Relaxed structures: Sn(100) on SnO2(110) (rutile structure)

The metal film is strained to fit the substrate, and the learned potential PET-MAD placed it. DFT then relaxed the substrate's upper half and the film's two nearest planes, with the rest of the film rigid.

The strained film alone (40 Sn atoms), relaxed in r2SCAN+rVV10:
40
Lattice="0 6.3949 0 -13.4236 0 0 0 0 32.0691" pbc="T T F"
Sn -13.214 0.882 16.315
Sn -7.719 3.031 16.529
Sn -7.84 6.214 16.497
Sn -13.193 4.145 16.784
Sn -5.201 1.028 17.302
Sn -2.398 6.029 17.286
Sn -2.442 2.792 17.36
Sn -5.131 4.249 17.404
Sn -10.522 3.087 17.53
Sn -10.628 6.355 17.546
Sn -0.072 0.621 19.36
Sn -7.439 0.095 19.529
Sn -8.137 3.008 19.604
Sn -12.803 4.083 19.835
Sn -2.68 5.702 20.236
Sn -4.831 1.408 20.258
Sn -10.852 1.763 20.317
Sn -2.079 2.783 20.268
Sn -5.477 4.308 20.329
Sn -10.05 5.251 20.315
Sn -12.752 0.893 23.218
Sn -5.37 1.213 23.218
Sn -10.068 2.172 23.218
Sn -2.685 2.492 23.218
Sn -7.383 3.451 23.218
Sn 0 3.771 23.218
Sn -4.698 4.73 23.218
Sn -10.739 5.05 23.218
Sn -2.014 6.009 23.218
Sn -8.054 6.329 23.218
Sn -7.383 0.254 26.152
Sn 0 0.574 26.152
Sn -4.698 1.533 26.152
Sn -10.739 1.853 26.152
Sn -2.014 2.812 26.152
Sn -8.054 3.132 26.152
Sn -12.753 4.091 26.152
Sn -5.37 4.411 26.152
Sn -10.068 5.37 26.152
Sn -2.685 5.69 26.152

The substrate's slab alone (48 O and 24 Sn atoms), relaxed in r2SCAN+rVV10:
72
Lattice="0 6.3949 0 -13.4236 0 0 0 0 32.0691" pbc="T T F"
O -10.069 0 5.5
O -3.357 0 5.5
O -10.069 3.197 5.5
O -3.357 3.197 5.5
O -12.18 1.599 6.657
Sn -10.068 1.599 6.673
O -7.956 1.599 6.657
O -5.468 1.599 6.657
Sn -3.356 1.599 6.673
O -1.244 1.599 6.657
O -12.18 4.796 6.657
Sn -10.068 4.796 6.673
O -7.956 4.796 6.657
O -5.468 4.796 6.657
Sn -3.356 4.796 6.673
O -1.244 4.796 6.657
Sn -6.712 0 6.886
Sn 0 0 6.886
Sn -6.712 3.197 6.886
Sn 0 3.197 6.886
O -10.067 0 8.12
O -3.355 0 8.12
O -10.067 3.197 8.12
O -3.355 3.197 8.12
O -6.712 0 8.879
O 0 0 8.879
O -6.712 3.197 8.879
O 0 3.197 8.879
Sn -10.068 0 10.178
Sn -3.356 0 10.178
O -11.371 1.599 10.178
O -8.764 1.599 10.178
Sn -6.712 1.599 10.178
O -4.66 1.599 10.178
O -2.052 1.599 10.178
Sn 0 1.599 10.178
Sn -10.068 3.197 10.178
Sn -3.356 3.197 10.178
O -11.371 4.796 10.178
O -8.764 4.796 10.178
Sn -6.712 4.796 10.178
O -4.66 4.796 10.178
O -2.052 4.796 10.178
Sn 0 4.796 10.178
O -6.712 0 11.476
O 0 0 11.476
O -6.712 3.197 11.476
O 0 3.197 11.476
O -10.069 0 12.235
O -3.357 0 12.235
O -10.069 3.197 12.235
O -3.357 3.197 12.235
Sn -6.713 0 13.468
Sn -0.001 0 13.468
Sn -6.713 3.197 13.468
Sn -0.001 3.197 13.468
O -12.181 1.599 13.698
Sn -10.069 1.599 13.682
O -7.957 1.599 13.697
O -5.469 1.599 13.698
Sn -3.357 1.599 13.682
O -1.246 1.599 13.697
O -12.181 4.796 13.698
Sn -10.069 4.796 13.682
O -7.957 4.796 13.697
O -5.469 4.796 13.698
Sn -3.357 4.796 13.682
O -1.246 4.796 13.697
O -10.068 0 14.854
O -3.357 0 14.854
O -10.068 3.197 14.854
O -3.357 3.197 14.854

The strained film alone (40 Sn atoms), relaxed in r2SCAN+rVV10:
40
Lattice="0 6.3949 0 -13.4236 0 0 0 0 32.0691" pbc="T T F"
Sn -12.408 0.477 16.61
Sn -5.27 0.683 16.597
Sn -9.724 1.756 16.61
Sn -2.586 1.962 16.597
Sn -7.039 3.035 16.61
Sn -13.325 3.241 16.597
Sn -4.354 4.314 16.61
Sn -10.64 4.519 16.597
Sn -1.67 5.593 16.61
Sn -7.955 5.798 16.597
Sn -13.087 0.162 19.506
Sn -4.601 0.999 19.498
Sn -10.402 1.441 19.506
Sn -1.917 2.277 19.498
Sn -7.718 2.72 19.505
Sn -12.656 3.556 19.498
Sn -5.033 3.999 19.505
Sn -9.971 4.835 19.498
Sn -2.348 5.278 19.506
Sn -7.286 6.114 19.498
Sn -12.533 0.418 22.507
Sn -5.15 0.738 22.507
Sn -9.849 1.697 22.507
Sn -2.466 2.017 22.507
Sn -7.164 2.976 22.507
Sn -13.204 3.296 22.507
Sn -4.479 4.255 22.507
Sn -10.52 4.575 22.507
Sn -1.794 5.534 22.507
Sn -7.835 5.854 22.507
Sn -13.204 0.098 25.441
Sn -4.479 1.058 25.441
Sn -10.52 1.377 25.441
Sn -1.794 2.337 25.441
Sn -7.835 2.656 25.441
Sn -12.533 3.616 25.441
Sn -5.15 3.935 25.441
Sn -9.849 4.895 25.441
Sn -2.466 5.214 25.441
Sn -7.164 6.174 25.441
